Relaxed crystal structures

Li2Ge3B12 (P42/mmc), relaxed in r2SCAN:
{"group": "P4_2/mmc", "cell": {"a": 6.926, "c": 6.779}, "sites": [["B", "8o", 0, 0.3738, 0.2191], ["B", "8p", 0.5, 0.2121, 0.6276], ["B", "8q", 0.124, 0.2867, 0], ["Ge", "4j", 0.2293, 0, 0], ["Ge", "2f", 0.5, 0.5, 0.25], ["Li", "4k", 0.226, 0.5, 0.5]]}

NaGeB6 (Cmce), relaxed in r2SCAN:
{"group": "Cmce", "cell": {"a": 6.167, "b": 11.448, "c": 8.683}, "sites": [["B", "16g", 0.159, 0.9627, 0.1635], ["B", "16g", 0.2318, 0.0758, 0.0321], ["B", "8f", 0, 0.094, 0.1479], ["B", "8f", 0, 0.1468, 0.9453], ["Ge", "8f", 0, 0.6627, 0.124], ["Na", "8f", 0, 0.3176, 0.1572]]}

KGeB6 (Cmce), relaxed in r2SCAN:
{"group": "Cmce", "cell": {"a": 6.207, "b": 15.034, "c": 8.632}, "sites": [["B", "16g", 0.1604, 0.9673, 0.167], ["B", "16g", 0.2308, 0.0582, 0.0318], ["B", "8f", 0, 0.0694, 0.1451], ["B", "8f", 0, 0.1038, 0.9522], ["Ge", "8f", 0, 0.6135, 0.1297], ["K", "8f", 0, 0.2849, 0.1572]]}

NaSiB6 (Cmce), relaxed in r2SCAN:
{"group": "Cmce", "cell": {"a": 6.123, "b": 11.284, "c": 8.651}, "sites": [["B", "16g", 0.1592, 0.962, 0.1634], ["B", "16g", 0.234, 0.0773, 0.0328], ["B", "8f", 0, 0.0958, 0.1497], ["B", "8f", 0, 0.1502, 0.9446], ["Si", "8f", 0, 0.6609, 0.1239], ["Na", "8f", 0, 0.3179, 0.1561]]}

NaSnB6 (Cmce), relaxed in r2SCAN:
{"group": "Cmce", "cell": {"a": 6.358, "b": 12.047, "c": 8.943}, "sites": [["B", "16g", 0.1581, 0.9685, 0.1626], ["B", "16g", 0.2253, 0.0723, 0.0269], ["B", "8f", 0, 0.0926, 0.1376], ["B", "8f", 0, 0.1369, 0.9422], ["Sn", "8f", 0, 0.6676, 0.1276], ["Na", "8f", 0, 0.3294, 0.1603]]}

MgBeGeB5 (Cmce), relaxed in r2SCAN:
{"group": "Cmce", "cell": {"a": 6.214, "b": 11.857, "c": 8.641}, "sites": [["B", "16g", 0.1633, 0.9623, 0.1636], ["B", "16g", 0.2339, 0.0726, 0.0328], ["B", "8f", 0, 0.0893, 0.1474], ["Be", "8f", 0, 0.156, 0.9445], ["Ge", "8f", 0, 0.6572, 0.1298], ["Mg", "8f", 0, 0.3283, 0.157]]}

NaGeB6 (Imma), relaxed in r2SCAN:
{"group": "Imma", "cell": {"a": 6.493, "b": 11.201, "c": 8.513}, "sites": [["B", "16j", 0.15, 0.9463, 0.1654], ["B", "16j", 0.2164, 0.0729, 0.0364], ["B", "8h", 0, 0.0826, 0.1634], ["B", "8h", 0, 0.1633, 0.9694], ["Ge", "8h", 0, 0.1347, 0.4016], ["Na", "4e", 0, 0.25, 0.6867], ["Na", "4c", 0.25, 0.25, 0.25]]}

NaGeB6 (Cmcm), relaxed in r2SCAN:
{"group": "Cmcm", "cell": {"a": 22.716, "b": 8.603, "c": 6.352}, "sites": [["B", "16h", 0.1463, 0.0877, 0.4062], ["B", "16h", 0.1624, 0.2863, 0.4756], ["B", "8g", 0.1695, 0.4035, 0.25], ["B", "8g", 0.1995, 0.2001, 0.25], ["B", "16h", 0.1015, 0.4173, 0.4024], ["B", "16h", 0.0881, 0.2192, 0.4704], ["B", "8g", 0.0809, 0.0926, 0.25], ["B", "8g", 0.0442, 0.288, 0.25], ["Ge", "8g", 0.2033, 0.6299, 0.25], ["Ge", "8g", 0.0564, 0.8492, 0.25], ["Na", "8g", 0.2818, 0.4099, 0.25], ["Na", "4c", 0, 0.565, 0.25], ["Na", "4a", 0, 0, 0]]}
